Relaxed structures: Cmc21 Ge2ON2(110) on F-43m GaAs(110)

3 cells of Ge2ON2(110) on 4 of GaAs(110), with [1-10] along [001]; the film is strained by +4.3% and +3.4% in the plane and −1.9% along its normal. The learned potential PET-MAD placed the film on the substrate, for up to three pairs of terminations. DFT then relaxed up to 6 Å on each side of the interface, with the rest of the substrate held and the rest of the film rigid, and the same atoms of each slab alone.

The interface (48 As, 48 Ga, 48 Ge, 48 N and 24 O atoms), relaxed in r2SCAN+rVV10:
216
Lattice="0 5.6497 0 -15.9798 0 0 0 0 56" pbc="T T F"
As -11.993 1.229 7.317
As -7.998 1.229 7.317
As -4.003 1.229 7.317
As -0.008 1.229 7.317
Ga -13.99 2.421 7.986
Ga -9.995 2.421 7.986
Ga -6 2.421 7.986
Ga -2.005 2.421 7.986
Ga -11.986 0.015 9.47
Ga -7.991 0.015 9.47
Ga -3.996 0.015 9.47
Ga -0.001 0.015 9.47
As -13.985 4.246 9.57
As -9.99 4.246 9.57
As -5.995 4.246 9.57
As -2 4.246 9.57
As -11.986 1.387 11.536
As -7.991 1.387 11.536
As -3.996 1.387 11.536
As -0.001 1.387 11.536
Ga -13.982 2.811 11.568
Ga -9.988 2.811 11.568
Ga -5.992 2.811 11.568
Ga -1.998 2.811 11.568
Ga -11.985 0 13.549
Ga -7.99 0 13.549
Ga -3.995 0 13.549
Ga 0 0 13.549
As -13.982 4.237 13.549
As -9.987 4.237 13.549
As -5.992 4.237 13.549
As -1.998 4.237 13.549
As -11.985 1.412 15.547
As -7.99 1.412 15.547
As -3.995 1.412 15.547
As 0 1.412 15.547
Ga -13.982 2.825 15.547
Ga -9.987 2.825 15.547
Ga -5.992 2.825 15.547
Ga -1.998 2.825 15.547
Ga -11.985 0 17.544
Ga -7.99 0 17.544
Ga -3.995 0 17.544
Ga 0 0 17.544
As -13.982 4.237 17.544
As -9.987 4.237 17.544
As -5.992 4.237 17.544
As -1.998 4.237 17.544
As -11.985 1.412 19.542
As -7.99 1.412 19.542
As -3.995 1.412 19.542
As 0 1.412 19.542
Ga -13.982 2.825 19.542
Ga -9.987 2.825 19.542
Ga -5.992 2.825 19.542
Ga -1.998 2.825 19.542
Ga -11.985 0 21.539
Ga -7.99 0 21.539
Ga -3.995 0 21.539
Ga 0 0 21.539
As -13.982 4.237 21.539
As -9.987 4.237 21.539
As -5.992 4.237 21.539
As -1.998 4.237 21.539
As -11.985 1.412 23.537
As -7.99 1.412 23.537
As -3.995 1.412 23.537
As 0 1.412 23.537
Ga -13.982 2.825 23.537
Ga -9.987 2.825 23.537
Ga -5.992 2.825 23.537
Ga -1.998 2.825 23.537
As -13.979 4.217 25.507
As -10.017 4.298 25.461
As -5.944 4.256 25.549
Ga -7.951 5.609 25.519
Ga -0.03 5.609 25.52
Ga -12.033 0.05 25.584
Ga -3.982 0.077 25.603
As -2.046 4.229 25.55
Ga -10.1 2.683 27.243
As -7.971 1.547 27.436
Ga -14.001 2.633 27.379
As -0.046 1.306 27.517
Ga -1.949 2.833 27.573
Ga -5.968 2.956 27.614
As -11.983 1.226 27.74
As -4.027 1.441 27.706
As -9.697 4.131 29.212
As -14.353 4.194 29.203
Ga -8.111 0.297 29.469
As -1.709 4.424 29.487
As -6.147 4.501 29.642
Ga -12.025 4.534 29.694
Ga -3.853 5.638 29.744
Ga -0.042 0.718 30.049
Ge -3.511 2.83 31.015
Ge -8.62 3.047 31.123
N -1.647 3.35 31.065
N -6.785 3.406 31.079
O -8.692 1.173 31.347
Ge -13.892 3.003 31.273
N -12.107 3.447 31.279
O -3.65 0.851 31.498
O -14.032 1.258 31.642
N -14.807 4.094 32.493
N -9.399 4.079 32.478
N -4.155 3.873 32.562
Ge -0.683 3.864 32.566
Ge -5.968 3.834 32.696
Ge -11.247 3.932 32.774
Ge -13.933 0.023 32.925
Ge -8.568 0.018 32.883
Ge -3.324 5.463 32.95
N -6.781 5.427 33.209
N -12.095 5.513 33.243
N -1.514 5.36 33.27
O -1.052 2.568 33.702
O -6.514 2.57 33.785
O -11.556 2.758 34.043
N -9.433 0.729 34.335
Ge -5.957 0.986 34.328
Ge -0.653 0.975 34.302
N -14.799 0.711 34.385
N -4.143 0.679 34.364
Ge -11.27 1.054 34.357
N -1.483 0.901 35.947
Ge -13.941 0.522 35.995
Ge -8.614 0.522 35.995
Ge -3.288 0.522 35.995
N -12.12 0.859 35.97
N -6.798 0.863 35.959
O -14.234 4.478 36.407
O -8.907 4.478 36.407
O -3.58 4.478 36.407
N -14.783 1.694 37.151
N -9.457 1.694 37.151
N -4.13 1.694 37.151
Ge -11.277 1.49 37.463
Ge -5.95 1.49 37.463
Ge -0.624 1.49 37.463
Ge -13.941 3.263 37.655
Ge -8.615 3.263 37.655
Ge -3.288 3.263 37.655
N -12.121 3.057 37.968
N -6.795 3.057 37.968
N -1.468 3.057 37.968
O -11.57 0.275 38.708
O -6.244 0.275 38.708
O -0.917 0.275 38.708
Ge -11.28 4.23 39.122
Ge -5.954 4.23 39.122
Ge -0.627 4.23 39.122
N -14.794 3.855 39.172
N -9.468 3.855 39.172
N -4.141 3.855 39.172
N -12.129 4.02 40.742
N -6.802 4.02 40.742
N -1.475 4.02 40.742
Ge -13.941 3.644 40.791
Ge -8.614 3.644 40.791
Ge -3.288 3.644 40.791
O -14.234 1.95 41.203
O -8.907 1.95 41.203
O -3.58 1.95 41.203
N -14.783 4.816 41.946
N -9.457 4.816 41.946
N -4.13 4.816 41.946
Ge -11.277 4.612 42.259
Ge -5.95 4.612 42.259
Ge -0.624 4.612 42.259
Ge -13.941 0.735 42.45
Ge -8.615 0.735 42.45
Ge -3.288 0.735 42.45
N -12.121 0.529 42.764
N -6.795 0.529 42.764
N -1.468 0.529 42.764
O -11.57 3.396 43.504
O -6.244 3.396 43.504
O -0.917 3.396 43.504
Ge -11.28 1.702 43.917
Ge -5.954 1.702 43.917
Ge -0.627 1.702 43.917
N -14.794 1.327 43.967
N -9.468 1.327 43.967
N -4.141 1.327 43.967
N -12.132 1.495 45.536
N -6.806 1.495 45.536
N -1.479 1.495 45.536
Ge -13.946 1.094 45.584
Ge -8.619 1.094 45.584
Ge -3.293 1.094 45.584
O -14.177 5.028 45.911
O -8.85 5.028 45.911
O -3.523 5.028 45.911
N -14.795 2.269 46.748
N -9.469 2.269 46.748
N -4.142 2.269 46.748
Ge -11.29 2.104 47.044
Ge -5.963 2.104 47.044
Ge -0.637 2.104 47.044
Ge -13.976 3.881 47.277
Ge -8.65 3.881 47.277
Ge -3.323 3.881 47.277
N -12.15 3.649 47.584
N -6.824 3.649 47.584
N -1.497 3.649 47.584
Ge -11.078 4.928 48.242
Ge -5.752 4.928 48.242
Ge -0.425 4.928 48.242
O -11.751 0.879 48.276
O -6.424 0.879 48.276
O -1.098 0.879 48.276
N -14.786 4.585 48.707
N -9.46 4.585 48.707
N -4.133 4.585 48.707

The strained slab of Cmc21 Ge2ON2(110) alone (48 Ge, 48 N and 24 O atoms), relaxed in r2SCAN+rVV10:
120
Lattice="0 5.6497 0 -15.9798 0 0 0 0 30.72" pbc="T T F"
N -12.29 3.109 6.609
N -6.963 3.109 6.609
N -1.637 3.109 6.609
O -14.618 1.202 7.055
O -9.291 1.202 7.055
O -3.965 1.202 7.055
Ge -13.915 2.79 7.072
Ge -8.589 2.79 7.073
Ge -3.262 2.79 7.072
N -14.994 4.08 7.721
N -9.668 4.08 7.721
N -4.341 4.08 7.721
Ge -11.491 3.845 8.03
Ge -6.165 3.845 8.03
Ge -0.838 3.845 8.03
Ge -14.132 5.619 8.272
Ge -8.806 5.619 8.272
Ge -3.479 5.619 8.272
N -12.31 5.459 8.558
N -6.983 5.459 8.558
N -1.657 5.459 8.558
O -11.686 2.705 9.405
O -6.359 2.705 9.405
O -1.033 2.705 9.405
Ge -11.46 0.984 9.727
Ge -6.133 0.984 9.727
Ge -0.807 0.984 9.727
N -14.973 0.574 9.781
N -9.647 0.574 9.781
N -4.32 0.574 9.781
N -12.307 0.758 11.348
N -6.981 0.758 11.348
N -1.654 0.758 11.348
Ge -14.117 0.384 11.399
Ge -8.79 0.384 11.399
Ge -3.464 0.384 11.399
O -14.409 4.34 11.811
O -9.083 4.34 11.811
O -3.756 4.34 11.811
N -14.959 1.556 12.554
N -9.632 1.556 12.554
N -4.306 1.556 12.554
Ge -11.453 1.352 12.867
Ge -6.126 1.352 12.867
Ge -0.799 1.352 12.867
Ge -14.117 3.124 13.058
Ge -8.791 3.124 13.058
Ge -3.464 3.124 13.058
N -12.297 2.919 13.371
N -6.971 2.919 13.371
N -1.644 2.919 13.371
O -11.746 0.136 14.112
O -6.42 0.136 14.112
O -1.093 0.136 14.112
Ge -11.456 4.091 14.525
Ge -6.13 4.091 14.525
Ge -0.803 4.091 14.525
N -14.97 3.716 14.575
N -9.643 3.716 14.575
N -4.317 3.716 14.575
N -12.304 3.881 16.146
N -6.978 3.881 16.146
N -1.651 3.881 16.146
Ge -14.117 3.506 16.194
Ge -8.79 3.506 16.194
Ge -3.464 3.506 16.194
O -14.409 1.812 16.606
O -9.083 1.812 16.606
O -3.756 1.812 16.606
N -14.959 4.677 17.349
N -9.632 4.677 17.349
N -4.306 4.677 17.349
Ge -11.453 4.473 17.662
Ge -6.126 4.473 17.662
Ge -0.799 4.473 17.662
Ge -14.117 0.596 17.854
Ge -8.791 0.596 17.854
Ge -3.464 0.596 17.854
N -12.297 0.391 18.167
N -6.971 0.391 18.167
N -1.644 0.391 18.167
O -11.746 3.258 18.907
O -6.42 3.258 18.907
O -1.093 3.258 18.907
Ge -11.456 1.563 19.321
Ge -6.13 1.563 19.321
Ge -0.803 1.563 19.321
N -14.97 1.188 19.371
N -9.643 1.188 19.371
N -4.317 1.188 19.371
N -12.308 1.356 20.94
N -6.981 1.356 20.94
N -1.655 1.356 20.94
Ge -14.122 0.956 20.988
Ge -8.795 0.956 20.988
Ge -3.469 0.956 20.988
O -14.352 4.889 21.314
O -9.026 4.889 21.314
O -3.699 4.889 21.314
N -14.971 2.131 22.151
N -9.645 2.131 22.151
N -4.318 2.131 22.151
Ge -11.466 1.965 22.447
Ge -6.139 1.965 22.447
Ge -0.812 1.965 22.447
Ge -14.152 3.742 22.68
Ge -8.825 3.742 22.68
Ge -3.499 3.742 22.68
N -12.326 3.51 22.987
N -7 3.51 22.987
N -1.673 3.51 22.987
Ge -11.254 4.789 23.645
Ge -5.927 4.789 23.645
Ge -0.601 4.789 23.645
O -11.927 0.74 23.679
O -6.6 0.74 23.679
O -1.273 0.74 23.679
N -14.962 4.447 24.111
N -9.635 4.447 24.111
N -4.309 4.447 24.111
